Relaxed structures: amorphous Zn46Ga23In17W14 oxide

A learned potential made each cell by melting and quenching, and DFT then relaxed it at 0 K.

A cell of the glass, with its volume free (Ga9In7O61W6Zn19), relaxed in r2SCAN+rVV10:
102
Lattice="10.8033 0 0 0 10.8033 0 0 0 10.8033" pbc="T T T"
O 6.528 8.797 -0.001
W 7.133 7.12 0.076
Zn 4.331 8.474 0.111
O 9.786 9.561 0.318
O 1.117 0.028 0.355
O 3.846 1.175 0.637
O 3.066 5.106 0.742
Zn 10.562 2.938 0.999
O 8.667 7.283 1.001
O 6.256 2.859 1.142
O 0.3 4.842 1.116
O 6.447 5.723 1.147
W 2.19 1.142 1.308
In 5.841 0.844 1.501
O 0.853 8.049 1.561
O 7.857 0.214 1.746
Zn 4.626 5.604 1.788
In 7.729 4.114 1.911
O 4.485 7.53 1.897
In 10.333 6.504 2.139
Zn 8.877 9.298 2.173
O 4.936 9.913 2.159
O 9.269 2.794 2.434
In 1.988 4.492 2.43
O 1.47 2.474 2.452
O 2.269 0.066 2.789
O 7.08 8.39 2.811
Ga 8.832 1.15 3.037
O 8.784 5.499 3.186
O 10.136 10.695 3.186
W 5.225 8.54 3.289
O 4.896 1.502 3.423
O 3.913 4.632 3.436
O 9.547 7.996 3.588
O 0.854 5.795 3.695
Ga 5.037 3.255 3.804
O 6.73 3.943 3.805
Ga 7.786 6.95 3.847
Ga 0.925 10.77 4.067
O 5.914 6.832 4.196
O 3.692 8.184 4.35
O 7.751 1.106 4.566
Zn 1.912 7.14 4.634
O 5.855 9.812 4.731
O 1.16 9.13 4.954
Ga 5.153 0.723 5.136
Ga 7.419 2.83 5.126
In 10.029 5.294 5.234
O 0.895 1.296 5.346
Zn 4.625 5.988 5.254
Ga 10.197 8.422 5.281
O 9.078 3.4 5.491
O 8.444 6.734 5.596
Zn 7.556 10.201 5.588
O 5.626 2.609 5.74
Zn 3.048 9.283 5.818
O 3.584 0.265 5.882
O 2.87 5.999 5.887
Ga 10.502 2.419 6.177
O 0.633 4.047 6.178
O 0.226 7.008 6.223
O 9.211 9.626 6.197
Zn 2.404 1.551 6.582
Ga 2.161 4.69 6.956
O 6.303 0.29 7.129
O 3.202 3.215 7.112
O 5.502 5.658 7.067
Zn 5.105 3.698 7.346
In 7.403 6.504 7.322
O 3.034 8.41 7.545
O 10.016 1.584 7.719
O 6.371 8.436 7.716
O 8.848 4.967 7.811
Zn 9.864 10.407 7.852
Zn 4.636 7.409 8.036
In 1.207 7.457 8.008
O 2.199 1.02 8.495
O 7.514 2.787 8.53
O 2.258 5.623 8.618
W 6.404 10.126 8.633
O 0.515 9.401 8.711
Zn 2.751 10.024 8.774
O 8.236 10.087 8.918
O 0.091 3.818 9.028
W 9.027 3.67 9.081
Zn 0.505 1.71 9.268
O 4.726 3.532 9.292
O 7.836 6.802 9.308
O 4.688 9.854 9.256
Zn 3.202 2.405 9.391
Zn 3.976 5.259 9.842
O 5.067 6.85 9.883
O 0.324 7.142 9.95
Zn 6.286 2.644 10.032
O 6.482 0.653 10.128
Zn 1.068 5.182 10.176
O 9.602 1.98 10.339
O 2.503 8.853 10.401
Zn 8.563 0.36 10.643
O 8.531 4.465 10.601
O 1.69 2.523 10.767
W 0.634 8.832 10.763

A cell of the glass, with its volume free (Ga9In7O57W5Zn18), relaxed in r2SCAN+rVV10:
96
Lattice="10.7102 0 0 0 10.7102 0 0 0 10.7102" pbc="T T T"
Ga 8.94 10.304 0.061
Zn 3.144 4.085 0.451
O 1.161 4.157 0.489
O 7.739 8.9 0.517
O 8.955 3.271 0.784
Zn 7.966 4.909 0.803
O 9.416 6.284 0.941
O 1.644 7.051 0.908
In 3.46 0.445 1.172
In 0.151 2.347 1.164
O 4.876 2.174 1.289
O 4.545 7.506 1.318
O 9.758 0.32 1.594
Zn 0.471 5.642 1.589
Zn 5.961 8.954 1.619
Zn 0.39 9.617 1.902
O 2.266 9.588 1.899
O 1.967 1.671 2.044
O 4.091 4.555 2.033
Ga 2.889 7.88 2
O 6.69 4.6 2.254
In 8.619 7.529 2.459
O 4.896 10.272 2.493
W 5.8 3.022 2.582
Zn 5.405 6.157 2.684
O 7.216 1.957 2.832
O 6.692 7.627 2.818
O 10.358 8.314 3.08
Zn 8.921 1.065 3.243
O 10.388 2.409 3.307
Zn 2.866 4.821 3.506
O 0.859 5.374 3.453
O 2.685 7.248 3.703
Ga 1.522 1.69 3.839
Zn 10.089 4.198 3.846
O 8.742 5.747 3.934
O 5.051 2.941 4.179
Ga 4.451 10.101 4.229
Zn 0.798 7.299 4.266
O 4.678 5.652 4.441
O 2.328 3.221 4.59
O 3.05 0.527 4.694
O 8.325 10.518 4.675
O 0.614 0.477 4.96
O 5.66 0.581 5.2
Ga 3.693 6.983 5.311
O 4.613 8.635 5.269
O 7.619 7.65 5.49
W 8.647 6.303 5.666
O 10.008 4.253 5.832
O 1.543 8.698 5.784
In 4.057 2.1 5.937
W 7.242 0.244 6.014
Zn 5.601 5.122 6.043
O 10.255 7.01 6.059
In 1.329 4.01 6.211
O 2.231 5.963 6.236
W 1.72 10.437 6.262
O 7.918 1.732 6.717
O 7.513 5.122 6.665
O 2.109 1.761 6.809
Zn 8.759 3.367 6.912
O 4.564 3.803 6.954
O 4.628 6.686 7.044
O 3.354 10.203 7.108
O 6.921 9.65 7.174
Zn 1.11 7.22 7.279
In 4.868 8.762 7.428
O 5.318 1.299 7.806
Zn 3.478 5.124 7.833
O 0.661 10.444 7.774
O 1.675 3.977 8.229
O 8.485 7.305 8.598
O 8.99 3.955 8.739
Zn 7.74 5.439 8.695
In 1.815 1.94 8.841
O 2.195 8.204 8.775
O 0.438 6.258 9.015
O 5.436 8.288 9.35
Zn 0.146 4.316 9.429
Ga 1.261 9.679 9.397
W 5.296 1.779 9.509
O 8.121 0.7 9.642
O 3.706 2.677 9.729
Ga 7.174 7.936 9.698
O 10.647 2.085 9.768
O 6.66 2.926 9.804
O 3.45 5.571 9.751
Ga 8.638 2.434 9.859
Ga 2.017 6.72 9.878
Zn 9.862 7.322 10.001
O 2.25 0.324 10.098
O 6.801 6.043 10.297
Zn 4.918 6.622 10.338
O 5.171 0.237 10.396
O 10.464 9.187 10.399

A cell of the glass, with its volume free (Ga9In7O60W6Zn18), relaxed in r2SCAN+rVV10:
100
Lattice="10.8298 0 0 0 10.8298 0 0 0 10.8298" pbc="T T T"
O 3.017 10.702 0.027
Zn 2.392 8.721 0.426
Zn 9.808 9.308 0.418
O 8.586 5.944 0.508
Zn 9.777 1.878 0.645
O 5.989 4.945 0.635
Zn 1.983 3.994 0.689
O 0.601 8.271 0.727
O 4.235 8.293 0.769
O 10.67 0.153 0.903
Ga 5.716 9.53 1.091
O 6.75 7.876 1.152
O 7.459 10.526 1.155
O 9.805 3.714 1.288
Zn 5.114 6.651 1.268
O 6.797 2.681 1.565
O 5.192 0.356 1.911
Zn 3.317 0.557 1.856
In 7.742 4.528 1.88
O 9.189 8.54 2.211
W 7.047 1.113 2.354
Ga 0.347 7.753 2.459
O 8.922 1.305 2.558
O 1.909 4.316 2.587
O 2.174 7.086 2.555
O 4.475 5.385 2.656
O 1.829 1.121 2.777
W 7.63 7.928 2.938
In 10.809 0.159 3.02
In 10.611 4.445 3.138
O 7.283 6.201 3.13
O 6.152 9.014 3.297
O 10.389 6.444 3.497
W 3.18 6.114 3.648
O 0.747 9.167 3.572
Zn 1.971 2.753 3.727
O 8.552 3.873 3.73
O 6.743 1.237 4.087
Zn 9.131 2.081 4.616
O 0.14 3.033 4.604
O 4.108 7.35 4.56
O 8.152 8.223 4.704
O 9.798 0.268 4.913
O 2.298 5.236 4.99
Zn 9.766 7.007 5.24
O 3.766 10.382 5.223
In 5.342 9.06 5.29
Zn 1.122 9.03 5.376
O 2.575 2.28 5.455
Zn 8.01 4.314 5.498
Ga 8.756 9.821 5.823
O 6.617 5.479 5.951
O 6.941 10.243 6.051
O 9.691 5.274 6.194
W 3.318 0.963 6.339
O 4.981 1.646 6.278
Zn 0.428 3.901 6.321
O 10.109 8.56 6.325
O 8.081 2.505 6.417
O 1.538 10.697 6.468
Ga 6.736 1.195 6.604
O 2.035 7.954 6.641
Zn 2.54 6.126 6.708
O 5.618 7.933 7.103
Ga 0.031 0.516 7.375
O 4.254 5.664 7.382
O 0.083 2.336 7.549
W 5.983 6.153 7.466
O 9.129 10.669 7.569
O 1.475 4.876 7.872
Ga 9.435 5.81 7.95
Ga 2.07 9.227 7.981
O 3.787 9.978 8.028
O 2.972 1.633 8.106
O 7.784 6.578 8.175
Zn 8.963 2.606 8.252
Zn 9.953 8.797 8.347
O 6.371 1.082 8.427
O 6.143 4.344 8.526
Zn 1.621 3.051 8.681
O 10.61 6.993 8.71
O 0.68 10.179 8.857
O 9.475 4.326 9.016
In 4.597 8.367 9.21
Ga 1.41 6.261 9.261
O 2.504 7.815 9.325
In 4.472 0.727 9.394
O 5.643 6.624 9.519
In 7.711 10.767 9.52
O 8.618 8.894 9.807
O 8.857 1.594 9.862
W 5.093 4.358 10.014
O 3.403 4.967 10.148
O 5.758 9.902 10.051
Zn 7.612 7.178 10.185
O 4.801 2.636 10.333
Zn 1.251 0.576 10.437
O 1.324 2.519 10.484
Ga 9.954 4.927 10.684
O 0.866 5.456 10.813

A cell of the glass, with its volume free (Ga10In6O61W6Zn19), relaxed in r2SCAN+rVV10:
102
Lattice="10.9367 0 0 0 10.9367 0 0 0 10.9367" pbc="T T T"
O 4.898 0.653 0.095
O 4.402 5.344 0.179
Zn 8.147 8.969 0.332
Zn 6.902 1.102 0.476
Ga 8.503 3.676 0.462
O 3.581 2.853 0.724
Zn 10.916 5.804 0.783
O 9.841 10.183 0.751
O 8.802 1.867 0.888
Zn 0.509 9.159 0.859
Zn 4.876 7.003 1.005
Ga 2.928 4.563 1.189
O 2.604 0.514 1.544
O 6.037 2.509 1.619
Zn 1.137 1.855 1.668
O 7.88 4.742 1.815
O 4.456 8.833 1.796
Ga 4.404 1.47 1.877
O 7.1 10.578 1.916
Zn 8.973 0.287 2.172
O 1.549 3.808 2.202
O 7.889 8.347 2.166
O 1.65 8.627 2.229
Zn 7.9 6.497 2.52
Ga 3.017 9.897 2.501
O 3.246 5.909 2.576
O 10.743 5.949 2.658
W 6.151 9.212 2.738
O 5.886 7.1 2.786
O 4.898 10.84 2.963
Zn 1.511 6.85 3.081
In 6.862 3.519 3.214
O 0.712 1.988 3.532
O 3.907 2.249 3.595
Ga 2.33 3.033 3.813
In 10.704 4.162 3.801
Ga 4.651 6.125 3.77
O 9.085 0.355 4.023
O 8.877 3.086 3.997
O 2.727 10.353 4.288
O 5.617 4.661 4.362
O 8.121 5.893 4.39
O 6.688 1.767 4.495
O 6.344 9.26 4.463
Zn 0.152 0.621 4.621
Zn 4.407 0.677 4.672
O 1.617 4.2 4.972
O 1.61 7.333 4.957
Ga 1.677 9.172 5.176
Zn 9.033 9.669 5.164
W 8.297 1.777 5.324
O 0.027 9.833 5.281
O 4.385 6.658 5.522
O 10.243 5.075 5.76
O 10.24 1.89 5.946
O 8.857 7.972 5.943
W 8.8 6.198 5.992
O 8.105 0.148 6.29
Ga 2.765 6.966 6.347
In 5.491 5.024 6.448
O 4.564 0.439 6.537
O 4.551 3.102 6.533
O 7.84 2.887 6.686
O 2.83 8.883 6.728
Zn 0.942 4.507 6.758
Zn 4.704 9.456 7.025
O 7.446 5.672 7.066
O 0.988 0.107 7.633
O 2.263 5.704 7.552
Ga 10.79 1.591 7.651
W 4.591 1.85 7.857
O 9.954 6.415 7.872
O 6.243 9.108 8.077
O 0.63 3.207 8.176
O 5.086 6.085 8.208
In 7.819 10.539 8.232
O 6.237 1.358 8.426
O 0.985 8.261 8.446
O 9.585 9.352 8.465
Zn 7.831 2.73 8.568
W 1.929 9.786 8.592
O 3.182 0.948 8.684
O 9.309 1.323 8.773
Zn 6.454 7.235 8.932
O 3.65 9.287 9.049
O 4.371 3.288 9.072
W 10.011 7.721 9.072
In 3.47 5.261 9.186
O 8.373 7.443 9.828
Ga 0.598 3.582 9.979
O 7.198 3.561 10.104
In 5.332 9.788 10.175
O 1.397 10.162 10.242
O 7.403 10.492 10.241
Zn 9.998 0.82 10.544
O 1.787 4.927 10.548
Zn 2.877 1.249 10.587
O 0.788 1.887 10.706
O 10.042 4.41 10.693
O 10.883 7.496 10.716
O 6.006 7.946 10.713
Zn 5.383 3.529 10.867

A cell of the glass, with its volume free (Ga9In7O57W5Zn18), relaxed in r2SCAN+rVV10:
96
Lattice="10.7367 0 0 0 10.7367 0 0 0 10.7367" pbc="T T T"
O 7.582 5.856 0.213
Zn 0.174 6.277 0.215
O 9.68 0 0.307
O 8.995 2.822 0.355
O 1.951 5.257 0.508
O 4.71 6.751 0.451
Ga 7.66 7.71 0.524
Zn 10.585 1.613 0.561
O 4.252 4.109 0.588
W 2.653 3.287 1.004
Zn 5.923 5.258 1.016
O 3.608 8.792 0.961
O 6.353 1.261 1.272
O 6.236 8.769 1.327
Zn 1.678 8.86 1.44
O 3.413 1.766 1.511
O 0.584 7.282 1.709
W 8.422 3.399 1.964
O 6.668 3.811 2.114
O 8.632 7.716 2.119
W 4.577 7.75 2.202
O 0.555 1.462 2.405
Zn 5.116 2.442 2.382
Zn 1.809 5.818 2.439
O 9.483 4.726 2.463
O 2.027 3.76 2.649
In 6.225 10.464 2.606
O 5.788 6.401 2.752
O 8.615 2.088 3.137
Zn 9.945 6.536 3.138
O 3.244 6.959 3.114
O 2.007 9.758 3.15
O 10.147 9.836 3.333
O 4.822 9.041 3.509
Ga 8.678 8.766 3.593
W 0.741 0.263 3.678
O 5.14 1.015 3.86
O 4.458 3.648 3.942
O 0.883 5.967 4.168
O 7.433 9.945 4.194
Zn 2.694 2.866 4.338
In 5.222 5.562 4.607
O 2.293 0.943 4.684
O 8.975 7.4 4.795
In 3.62 10.071 4.896
Zn 8.973 1.985 5.08
O 10.548 0.858 5.251
In 5.709 2.448 5.288
Zn 0.284 4.59 5.5
Ga 1.946 6.821 5.472
O 9.328 3.808 5.577
O 6.599 4.341 5.586
O 1.6 3.207 5.917
O 3.515 5.81 5.904
O 5.965 7.154 5.857
O 2.479 8.531 5.874
Ga 6.885 10.411 5.938
O 7.402 1.441 6.044
Ga 7.742 7.494 6.155
O 5.075 10.44 6.389
Ga 8.067 4.43 6.705
O 0.777 6.056 6.751
O 4.408 2.662 6.88
Zn 3.038 4.137 6.885
O 7.805 9.174 6.931
In 0.826 1.442 7.014
Zn 4.673 6.922 7.271
O 8.464 6.248 7.406
O 2.311 0.115 7.588
Zn 2.11 8.879 7.822
In 4.183 0.807 8.017
Ga 10.316 6.62 7.993
O 10.341 2.65 8.16
Zn 5.539 3.553 8.347
O 7.519 3.759 8.328
O 10.276 10.731 8.313
O 5.236 5.459 8.546
O 0.379 8.192 8.516
O 2.498 4.319 8.675
O 3.561 7.738 8.724
Zn 8.611 2.131 8.776
Zn 7.434 9.482 8.813
Zn 0.672 3.933 9.074
Zn 7.126 5.889 9.078
O 7.494 0.639 9.172
O 10.286 5.487 9.435
O 4.913 2.151 9.467
O 6.505 7.933 9.5
O 4.96 10.255 9.568
W 10.385 9.68 9.735
In 3.459 5.735 9.776
Ga 4.761 8.486 10.05
O 8.976 8.453 9.987
Ga 6.025 0.927 10.256
O 1.305 9.679 10.454
O 1.306 2.67 10.639

A cell of the glass, with its volume free (Ga9In7O61W6Zn19), relaxed in r2SCAN+rVV10:
102
Lattice="10.8132 0 0 0 10.8132 0 0 0 10.8132" pbc="T T T"
O 2.155 1.749 0.023
O 10.166 2.652 0.018
O 9.667 10.33 0.191
O 5.14 6.87 0.376
O 7.278 1.536 0.571
O 8.064 4.485 0.6
O 6.815 9.83 0.643
Ga 4.46 5.193 0.764
Ga 2.829 0.183 0.917
Zn 1.671 3.459 1.009
O 4.68 1.007 1.086
W 8.753 6.142 1.125
O 3.688 9.258 1.238
O 9.815 7.769 1.321
Zn 1.336 6.36 1.519
O 10.386 5.289 1.584
O 2.847 5.098 1.698
In 5.716 8.42 1.707
In 8.408 0.057 1.838
O 5.429 3.993 1.844
O 7.35 6.748 2.119
Ga 5.02 2.256 2.43
Zn 9.914 3.39 2.417
O 1.994 10.772 2.569
O 0.96 3.076 2.723
Zn 6.556 5.03 2.908
O 1.318 7.715 2.937
O 9.112 1.68 2.972
Ga 10.456 8.339 2.991
Zn 2.836 8.859 2.962
O 3.396 2.444 3.244
O 4.565 7.913 3.34
O 9.688 9.946 3.318
Ga 1.792 1.556 3.45
O 8.367 4.319 3.383
O 6.984 9.949 3.362
Zn 2.968 4.305 3.507
O 6.159 1.744 3.778
O 9.163 7.54 4.078
Zn 7.86 2.56 4.258
Ga 5.927 0.087 4.644
Zn 9.978 0.672 4.595
O 2.066 5.551 4.646
O 6.45 6.087 4.56
Ga 8.173 9.047 4.593
O 4.669 4.216 4.715
In 8.578 5.757 4.859
O 3.995 10.772 4.924
O 0.957 1.257 5.034
Ga 5.226 7.524 4.988
O 3.26 8.16 5.573
O 6.41 8.845 5.554
O 8.907 1.953 5.82
O 10.326 4.825 5.785
O 9.068 9.955 5.922
W 1.013 5.866 6.033
O 7.445 4.267 6.06
W 5.634 4.792 6.061
O 0.51 7.549 6.219
W 3.181 9.785 6.246
O 6.373 0.591 6.411
O 4.964 6.39 6.552
O 8.48 6.955 6.6
Zn 1.306 1.666 6.831
O 1.536 10.113 6.909
Zn 8.338 0.592 7.136
Zn 10.495 9.269 7.135
In 9.189 3.429 7.225
Zn 4.984 1.559 7.287
O 5.143 3.603 7.338
Zn 6.358 9.508 7.412
O 1.822 5.273 7.483
O 4.379 9.775 7.526
O 3.079 1.733 7.576
O 0.162 2.553 8.117
O 9.822 10.791 8.329
W 8.493 6.769 8.355
O 9.613 5.248 8.498
O 6.894 5.717 8.506
O 9.828 8.087 8.742
O 7.154 8.259 8.666
O 7.879 2.955 8.831
O 3.701 7.285 8.76
O 7.071 0.087 8.944
Zn 6.194 3.902 9.074
Zn 5.537 6.976 9.199
In 3.221 2.831 9.321
Zn 2.427 5.948 9.26
O 5.237 1.896 9.372
Zn 0.017 4.027 9.474
Zn 8.536 9.663 9.535
In 0.172 0.87 9.866
O 4.495 4.444 9.891
O 4.634 10.113 9.914
O 1.794 4.288 10.036
In 3.078 8.575 10.177
W 5.908 0.441 10.361
O 8.372 6.817 10.361
O 1.58 10.069 10.379
Ga 8.341 2.82 10.609
O 1.455 7.205 10.562
Zn 0.051 8.643 10.637
